Relaxed structures: amorphous Hf53Al25Lu22 oxide

A learned potential made each cell by melting and quenching, and DFT then relaxed it at 0 K.

A cell of the glass, with its volume free (Al9Hf19Lu7O62), relaxed in r2SCAN+rVV10:
97
Lattice="10.5375 0 0 0 10.5375 0 0 0 10.5375" pbc="T T T"
Al 8.332 1.438 0.12
O 10.052 1.259 0.239
O 0.636 6.793 0.247
Hf 5.897 10.111 0.22
Hf 3.372 2.157 0.338
O 1.388 2.821 0.583
Hf 8.448 7.938 0.974
Al 4.158 5.183 1.108
O 1.344 10.187 1.073
Al 6.329 3.39 1.41
O 4.57 3.509 1.413
O 7.43 2.022 1.496
Hf 0.421 5.036 1.497
O 2.459 5.413 1.506
O 3.382 7.943 1.603
O 7.357 9.656 1.659
O 4.7 9.899 1.89
O 9.233 6.056 2.013
O 6.94 7.036 1.978
Al 2.771 9.644 1.985
Hf 0.715 1.424 2.08
O 2.942 1.138 2.168
O 9.972 3.39 2.413
O 4.746 6.08 2.482
Hf 5.344 8.1 2.629
O 9.525 8.638 2.558
O 9.425 0.898 2.814
O 6.957 4.043 2.923
O 1.688 3.124 3.23
Hf 2.862 6.511 3.331
O 1.883 8.545 3.348
Hf 8.402 2.616 3.492
Hf 7.775 5.837 3.456
O 0.835 5.863 3.527
Hf 8.264 9.961 3.569
Hf 3.01 1.898 4.128
Hf 0.033 7.84 4.126
O 6.682 8.706 4.14
O 1.438 0.457 4.171
O 7.251 1.091 4.307
O 4.261 7.867 4.323
O 4.744 2.775 4.641
O 8.861 4.424 4.587
Hf 0.441 3.908 4.691
O 3.4 5.265 4.739
O 4.182 0.286 4.77
O 8.895 6.995 4.766
O 9.773 9.646 4.975
O 9.796 2.237 5.089
O 6.418 5.995 5.12
Lu 2.761 9.272 5.228
Hf 5.743 1.152 5.726
Hf 4.984 4.536 5.706
O 1.361 7.628 5.738
O 1.753 2.491 5.754
Hf 0.222 0.698 5.944
Hf 5.914 8.024 5.913
O 0.363 5.042 6.298
Lu 8.669 5.723 6.544
O 6.34 2.91 6.599
O 6.602 9.964 6.563
O 4.206 8.644 6.814
O 2.043 0.163 6.887
O 3.548 3.907 6.994
Al 1.128 6.455 7.04
O 7.301 7.479 7.31
O 4.508 1.163 7.514
O 5.065 5.787 7.467
O 9.821 10.512 7.598
Hf 2.636 2.253 7.664
O 10.116 6.929 7.78
O 7.645 4.781 8.177
Lu 8.079 9.396 8.153
Hf 3.56 9.897 8.241
O 0.73 2.258 8.346
O 2.271 6.094 8.314
Al 3.687 5.056 8.404
Lu 6.415 2.648 8.7
O 1.935 8.814 8.832
Lu 6.382 6.453 9.09
O 3.468 3.48 9.332
O 2.68 0.889 9.416
Lu 0.608 10.368 9.401
O 7.386 0.485 9.505
O 8.547 2.757 9.485
Al 10.066 7.106 9.477
Al 0.019 2.785 9.835
Al 8.402 4.567 9.782
O 4.455 9.088 9.786
O 9.579 8.794 9.864
O 4.357 5.903 10.031
O 8.493 6.397 10.01
O 6.916 8.431 9.99
O 10.139 4.456 10.215
Lu 2.642 7.358 10.19
O 5.23 1.476 10.35
O 6.724 4.328 10.503

A cell of the glass, with its volume free (Al9Hf19Lu9O65), relaxed in r2SCAN+rVV10:
102
Lattice="10.869 0 0 0 10.869 0 0 0 10.869" pbc="T T T"
Hf 1.77 1.105 0.049
Al 7.419 3.948 0.091
Hf 0.218 8.765 0.204
O 7.028 10.817 0.182
O 10.504 4.565 0.347
Hf 3.912 4.306 0.419
O 7.568 5.682 0.427
O 10.062 7.036 0.608
Hf 5.753 7.313 0.677
O 7.632 8.126 0.655
O 5.84 3.411 0.778
Hf 1.135 5.809 1.019
O 9.75 10.019 1.046
Al 8.048 9.766 1.138
Hf 10.03 2.776 1.351
O 2.472 4.456 1.837
O 1.196 9.079 1.907
O 4.388 0.225 1.987
O 1.324 1.138 1.95
O 5.058 5.723 1.955
O 8.279 3.88 2.078
Lu 8.987 6.023 2.246
O 9.377 1.306 2.535
O 5.409 8.339 2.578
Hf 6.391 3.263 2.73
O 0.217 6.101 2.802
O 2.646 6.841 2.821
O 7.716 10.002 2.863
Lu 10.785 10.568 2.983
O 0.089 3.422 3.071
Lu 3.049 1.353 3.291
O 6.642 1.402 3.4
O 4.504 2.967 3.38
Hf 5.721 10.255 3.352
Hf 4.49 6.767 3.582
Al 8.282 0.991 3.843
Hf 1.416 8.153 3.767
O 10.31 8.632 3.799
Lu 1.64 4.933 4.022
O 7.991 6.681 3.973
O 1.847 10.212 4.234
O 6.304 4.518 4.273
Al 10.291 3.09 4.643
O 4.376 0.279 4.687
Lu 8.408 8.686 4.741
O 8.686 2.457 4.943
O 3.662 5.376 4.897
O 3.469 8.312 4.903
O 2.58 2.914 5.036
O 9.186 10.811 4.954
O 6.601 9.929 5.181
Hf 4.6 3.709 5.294
Al 7.06 5.802 5.28
O 1.058 6.836 5.28
O 5.806 7.12 5.353
O 10.854 4.5 5.481
Al 3.192 10.078 5.467
O 0.208 1.805 5.608
O 8.526 5.43 6.249
Al 4.539 7.9 6.34
Al 1.764 2.061 6.351
Hf 10.54 6.195 6.518
O 2.412 0.415 6.607
Hf 9.381 1.106 6.626
O 9.43 8.02 6.617
Lu 5.821 0.349 6.705
O 4.592 2.255 6.747
O 6.14 4.698 6.721
O 4.336 9.571 6.908
O 7.519 1.962 7.205
Hf 8.122 3.929 7.537
O 10.705 10.559 7.491
O 4.224 6.717 7.583
Al 9.488 9.28 7.834
O 8.206 10.519 7.826
O 9.829 2.796 7.936
O 0.944 5.503 7.923
O 1.742 8.316 7.937
O 1.864 2.65 8.042
Hf 1.723 10.182 8.181
Hf 5.566 5.555 8.535
Hf 3.849 2.176 8.636
O 9.424 5.275 8.769
O 5.566 1.002 8.941
Lu 2.527 6.593 8.933
O 6.887 6.976 8.987
O 4.324 4.003 9.097
Hf 0.285 3.99 9.181
O 7.015 4.068 9.192
O 3.102 0.311 9.408
Lu 7.647 1.139 9.408
O 9.699 8.476 9.358
Hf 8.635 6.826 9.924
O 0.882 10.37 10.036
O 2.019 4.765 10.192
O 4.556 6.06 10.328
O 0.315 2.283 10.479
O 1.708 7.363 10.745
O 4.774 8.717 10.684
O 3.417 2.306 10.838
O 8.512 2.569 10.766
Lu 4.886 10.738 10.782

A cell of the glass, with its volume free (Al9Hf19Lu7O62), relaxed in r2SCAN+rVV10:
97
Lattice="10.5989 0 0 0 10.5989 0 0 0 10.5989" pbc="T T T"
Hf 3.568 9.852 0.149
O 5.566 10.403 0.12
Hf 6.42 1.791 0.267
O 0.231 0.459 0.402
O 5.642 5.842 0.42
Al 8.95 3.025 0.529
Al 6.583 9.018 0.647
O 8.342 1.391 0.711
O 8.958 6.088 0.69
O 2.122 3.987 0.931
O 4.941 3.02 1.04
O 3.087 0.98 1.142
Hf 3.96 4.859 1.184
Hf 0.277 5.069 1.231
O 8.044 9.505 1.458
Al 1.489 8.407 1.628
Lu 7.34 5.302 1.793
O 3.262 8.63 1.771
Hf 9.601 0.066 1.951
O 9.15 3.949 2.033
O 0.44 7.119 2.088
O 5.811 8.263 2.052
O 2.934 6.092 2.422
O 6.079 1.094 2.47
O 0.992 9.837 2.541
Hf 4.164 1.792 2.587
O 5.435 5.461 2.899
Hf 4.326 7.405 3.221
O 9.051 1.479 3.29
O 3.549 3.6 3.321
O 0.522 4.73 3.255
Lu 7.328 8.891 3.468
O 7.957 6.757 3.579
O 9.42 9.328 3.627
O 7.292 3.671 3.857
O 2.893 0.804 3.984
Lu 10.137 7.273 4.028
Al 1.958 9.896 3.997
Hf 7.073 1.668 4.238
Lu 9.588 3.526 4.171
Hf 2.261 4.97 4.229
O 3.032 8.529 4.321
O 5.083 2.171 4.55
Hf 5.357 4.335 4.617
O 3.967 6.013 4.815
O 5.856 8.009 4.867
O 7.523 10.481 4.942
O 1.309 6.543 4.977
O 0.821 9.307 5.284
O 1.5 3.385 5.431
O 9.339 5.624 5.521
Hf 3.192 2.043 5.6
Hf 7.466 6.62 5.602
Hf 9.53 10.273 5.561
O 9.862 1.702 5.703
O 8.664 8.218 5.92
O 3.961 3.876 6.129
O 6.613 4.905 6.092
Hf 2.213 7.84 6.19
O 6.979 2.16 6.357
Al 5.473 8.701 6.49
O 1.851 0.925 6.604
O 3.818 9.165 6.669
O 4.294 1.111 7.065
Hf 0.456 2.516 7.155
Al 9.99 5.661 7.207
Al 6.04 1.033 7.35
O 6.279 7.334 7.33
O 6.415 9.934 7.339
O 9.643 3.939 7.52
O 0.873 6.571 7.508
O 3.376 6.581 7.511
O 9.573 10.092 7.544
Al 2.967 10.48 7.56
Hf 3.57 4.62 7.949
O 1.69 8.974 7.904
Lu 7.32 3.696 7.956
Lu 8.058 8.631 8.085
O 2.141 3.283 8.335
O 8.788 6.408 8.301
O 5.465 4.74 8.495
O 0.168 1.437 8.725
O 6.378 1.838 8.871
Hf 5.372 6.738 9.25
Hf 2.084 7.2 9.16
Hf 0.331 10.066 9.175
O 2.628 0.306 9.257
O 4.019 8.218 9.551
O 9.612 8.606 9.681
O 3.373 5.668 9.855
Al 9.54 6.865 9.888
O 6.842 8.013 9.858
O 0.613 6.234 10.109
Lu 1.593 2.201 10.31
O 10.458 3.502 10.497
O 7.442 3.63 10.459
O 1.604 8.761 10.487

A cell of the glass, with its volume free (Al9Hf19Lu9O65), relaxed in r2SCAN+rVV10:
102
Lattice="10.8201 0 0 0 10.8201 0 0 0 10.8201" pbc="T T T"
Al 8.558 5.094 0.074
O 1.808 6.745 0.113
Lu 5.591 2.665 0.177
O 8.86 9.723 0.21
Hf 10.48 0.282 0.322
Al 9.575 8.115 0.417
O 6.958 4.477 0.522
O 3.465 9.499 0.484
O 4.487 5.498 0.667
Hf 5.527 9.358 0.655
O 5.314 0.538 0.909
Hf 3.231 0.74 0.912
O 8.886 6.576 1.028
Lu 1.339 4.012 1.109
Hf 1.741 8.434 1.114
O 3.311 2.714 1.251
O 1.338 0.062 1.647
O 9.155 1.189 1.731
O 10.699 8.341 1.726
O 5.134 7.922 1.997
O 7.183 9.521 2.126
O 5.796 2.974 2.265
O 8.765 4.234 2.286
Al 6.942 4.293 2.396
Hf 4.208 6.142 2.504
Al 9.546 2.684 2.632
O 2.749 4.681 2.594
O 0.339 5.456 2.644
Al 9.514 5.924 2.595
O 0.455 2.772 2.731
O 6.356 5.926 2.759
O 2.716 7.709 2.81
O 3.541 0.858 2.982
Hf 3.99 3.024 3.299
Hf 6.745 7.898 3.302
Hf 8.357 10.761 3.262
Lu 1.26 0.884 3.752
O 8.541 6.535 3.921
O 10.227 10.409 4.004
O 4.615 4.872 4.149
O 8.934 1.979 4.176
O 7.168 3.772 4.198
Hf 1.342 4.581 4.175
O 5.386 9.229 4.2
O 6.859 0.47 4.476
O 2.342 2.812 4.521
O 8.21 9.017 4.54
Hf 4.506 0.07 4.686
Hf 2.275 8.119 4.745
O 5.04 2.078 4.843
O 0.381 7.898 4.813
Al 6.809 2.189 4.901
O 2.526 10.222 4.892
O 2.346 6.058 5
Al 9.935 9.009 5.074
Hf 7.271 5.456 5.173
O 6.128 7.104 5.186
O 10.584 4.21 5.288
O 0.418 1.348 5.897
Hf 9.716 2.666 5.939
Lu 4.229 5.857 6.069
Lu 6.701 9.123 6.134
O 3.624 7.909 6.256
O 7.56 2.29 6.533
O 8.529 4.887 6.642
O 5.99 4.716 6.671
O 4.88 10.248 6.657
Al 1.908 1.207 6.929
O 9.877 8.87 6.859
O 3.642 1.754 7.132
O 3.051 4.95 7.59
O 7.438 7.696 7.564
Lu 9.372 6.633 7.715
O 7.442 10.654 7.69
O 1.897 10.464 7.754
O 1.437 2.542 7.971
Hf 7.202 3.878 7.975
O 9.381 2.717 8.066
Lu 3.605 8.915 8.078
Lu 5.398 0.755 8.241
O 1.592 7.904 8.23
Al 8.418 1.172 8.33
O 0.238 5.374 8.387
Hf 0.273 9.447 8.395
Hf 3.329 3.207 8.517
O 9.784 0.224 9.008
Hf 2.084 6.136 9.024
O 4.144 6.925 9.021
O 5.324 4.04 9.121
O 7.065 2.035 9.198
Hf 0.127 3.47 9.17
O 7.925 5.383 9.206
Lu 7.712 9.05 9.174
O 9.686 7.897 9.438
O 5.438 9.756 9.359
O 3.972 1.641 9.79
O 2.074 4.168 9.879
Hf 5.651 6.009 10.029
O 0.818 9.582 10.347
O 6.565 7.736 10.523
O 0.521 2.014 10.624
O 10.102 4.299 10.809

A cell of the glass, with its volume free (Al9Hf19Lu7O62), relaxed in r2SCAN+rVV10:
97
Lattice="10.5836 0 0 0 10.5836 0 0 0 10.5836" pbc="T T T"
O 3.455 6.627 0.147
O 9.679 10.431 0.141
O 6.05 4.271 0.287
Lu 3.599 0.021 0.682
O 8.798 5.152 0.787
O 1.695 1.338 0.856
O 7.201 8.865 0.862
O 4.857 1.874 1.018
O 0.657 6.997 0.961
Lu 7.856 0.427 1.114
Hf 2.105 5.714 1.58
Lu 10.384 8.919 1.551
O 7.939 2.466 1.712
O 2.828 3.779 1.657
Hf 7.346 4.458 1.898
O 4.716 9.12 1.962
O 1.523 9.576 2.638
Hf 4.279 2.72 2.708
O 9.751 0.472 2.781
O 6.86 6.384 2.759
Hf 6.561 8.468 2.767
O 3.407 0.641 2.93
O 3.037 6.867 2.861
Hf 1.253 1.138 3.027
O 5.443 4.28 2.966
Al 9.018 2.376 3.099
O 8.901 8.266 3.058
O 7.14 10.358 3.118
O 0.146 2.808 3.23
O 1.049 5.444 3.333
Hf 3.305 8.855 3.381
O 8.421 4.062 3.539
O 5.491 1.778 4.249
O 5.072 7.747 4.158
O 2.761 2.441 4.325
Hf 5.718 5.766 4.341
Al 2.173 6.227 4.475
Hf 8.647 10.29 4.468
O 8.426 1.736 4.641
Lu 10.204 4.499 4.624
Al 4.015 0.963 4.721
Al 8.88 7.59 4.76
O 0.933 0.738 5.04
O 2.275 7.888 5.02
O 3.737 5.546 5.118
O 7.397 8.568 5.054
O 3.605 9.902 5.154
O 8.711 5.95 5.29
O 9.98 8.88 5.286
O 5.945 4.03 5.626
Hf 6.851 2.197 5.847
O 1.055 5.794 5.896
Lu 1.237 9.486 6.132
Lu 4.213 7.818 6.231
Hf 1.918 2.112 6.259
O 7.742 0.155 6.415
O 3.925 1.552 6.423
O 5.857 6.367 6.373
O 0.247 3.347 6.525
O 8.185 3.356 6.92
Hf 4.462 4.67 6.908
Al 7.214 9.017 6.866
O 5.454 9.333 7.05
O 2.661 3.828 7.172
Lu 7.652 5.504 7.234
O 8.427 7.623 7.281
O 1.899 0.601 7.6
O 2.812 8.83 7.557
O 6.098 1.597 7.746
Hf 1.15 5.079 7.656
Al 9.664 2.992 7.881
Hf 4.013 10.577 7.85
O 3.679 6.261 8.044
O 10.536 9.564 7.967
O 5.9 4.364 8.31
Al 9.817 8.047 8.257
Al 7.589 0.682 8.36
O 9.239 1.371 8.429
O 9.762 4.793 8.445
O 0.738 6.973 8.536
O 7.488 9.526 8.664
O 0.757 2.539 9.019
Hf 0.364 0.427 9.316
O 3.768 1.38 9.396
O 6.528 6.829 9.354
Hf 2.641 8.012 9.39
O 3.83 3.93 9.582
O 4.173 9.313 9.602
Hf 5.511 2.58 9.656
Hf 5.011 5.658 9.813
O 9.16 7.68 9.874
Al 7.43 8.232 9.853
O 6.999 1.277 9.978
Hf 2.257 2.968 10.336
O 1.282 4.789 10.3
Hf 10.115 5.898 10.258
O 1.599 9.466 10.261

A cell of the glass, with its volume free (Al9Hf19Lu9O65), relaxed in r2SCAN+rVV10:
102
Lattice="10.88 0 0 0 10.88 0 0 0 10.88" pbc="T T T"
O 1.058 3.526 0.074
Lu 3.824 9.113 0.23
O 10.82 0.604 0.27
Hf 5.454 1.243 0.344
O 0.703 6.188 0.384
O 9.441 2.95 0.486
Hf 7.546 6.412 0.462
O 3.535 4.894 0.664
O 3.639 2.021 0.893
Hf 10.375 4.638 1.262
Lu 8.983 1.048 1.399
O 6.744 2.287 1.375
O 7.269 4.78 1.446
O 8.651 9.832 1.447
O 5.266 10.432 1.494
Hf 2.392 6.309 1.577
O 9.359 6.553 1.596
Hf 9.978 8.403 1.642
O 6.804 7.805 1.776
O 3.473 8.005 2.206
O 1.126 4.944 2.592
O 0.45 1.816 2.85
Lu 2.457 2.045 2.787
O 0.75 8.294 2.786
O 9.492 4.148 2.979
O 2.858 10.753 2.962
Al 4.602 10.395 3.121
Lu 7.312 3.559 3.185
O 8.501 1.652 3.39
O 3.227 5.843 3.603
O 9.014 8.304 3.615
Al 1.774 9.507 3.645
Hf 7.07 7.907 3.768
Al 3.872 7.551 3.941
O 5.188 8.923 3.941
Hf 10.09 2.608 4.127
Al 1.681 4.993 4.319
O 6.966 6.021 4.273
O 2.765 3.385 4.435
O 5.116 0.528 4.488
O 5.571 3.278 4.515
O 0.431 9.948 4.69
O 2.715 8.579 4.76
Hf 10.468 8.001 4.922
O 8.33 3.597 5.246
O 0.985 6.541 5.233
O 0.473 3.956 5.253
Hf 4.342 4.768 5.314
O 4.562 6.798 5.431
O 7.045 9.273 5.521
Al 5.383 1.919 5.718
O 9.407 6.422 5.681
Al 5.407 9.992 5.657
O 10.293 1.601 5.96
Hf 7.634 5.49 6.174
O 2.074 0.963 6.337
O 2.58 5.016 6.368
O 9.798 9.062 6.564
Hf 0.377 10.673 6.63
Hf 2.036 2.928 6.696
O 4.15 2.888 6.681
Lu 2.677 7.485 6.695
Hf 10.772 5.269 6.769
O 5.297 0.481 6.923
Hf 8.726 2.502 6.91
O 5.769 4.906 6.896
O 4.501 9.071 6.91
Al 8.143 9.529 6.892
O 8.198 0.435 7.033
O 6.626 2.491 7.071
O 7.356 7.204 7.194
O 1.766 9.371 7.328
O 8.95 4.587 7.462
O 0.441 3.53 7.84
Al 5.262 3.552 7.975
Hf 5.761 7.958 8.002
O 0.472 6.635 8.112
Lu 3.249 10.856 8.078
O 4.089 6.867 8.23
O 7.114 9.549 8.411
Hf 6.763 0.792 8.47
O 0.07 0.235 8.595
O 2.463 2.054 8.762
O 8.554 2.283 8.903
O 3.937 4.314 8.982
O 5.728 2.504 9.47
Lu 10.693 2.224 9.65
O 5.041 10.754 9.657
Hf 10.4 6.899 9.829
O 6.381 5.407 9.925
Hf 4.416 6.008 9.983
O 2.39 10.199 10.029
O 5.577 7.926 10.138
Al 0.637 10.288 10.09
O 8.578 7.87 10.24
Hf 2.873 3.226 10.345
O 9.208 5.288 10.318
O 7.401 0.591 10.496
Lu 7.57 3.548 10.464
O 2.985 7.244 10.7
O 0.082 8.713 10.686
Lu 7.157 9.383 10.812
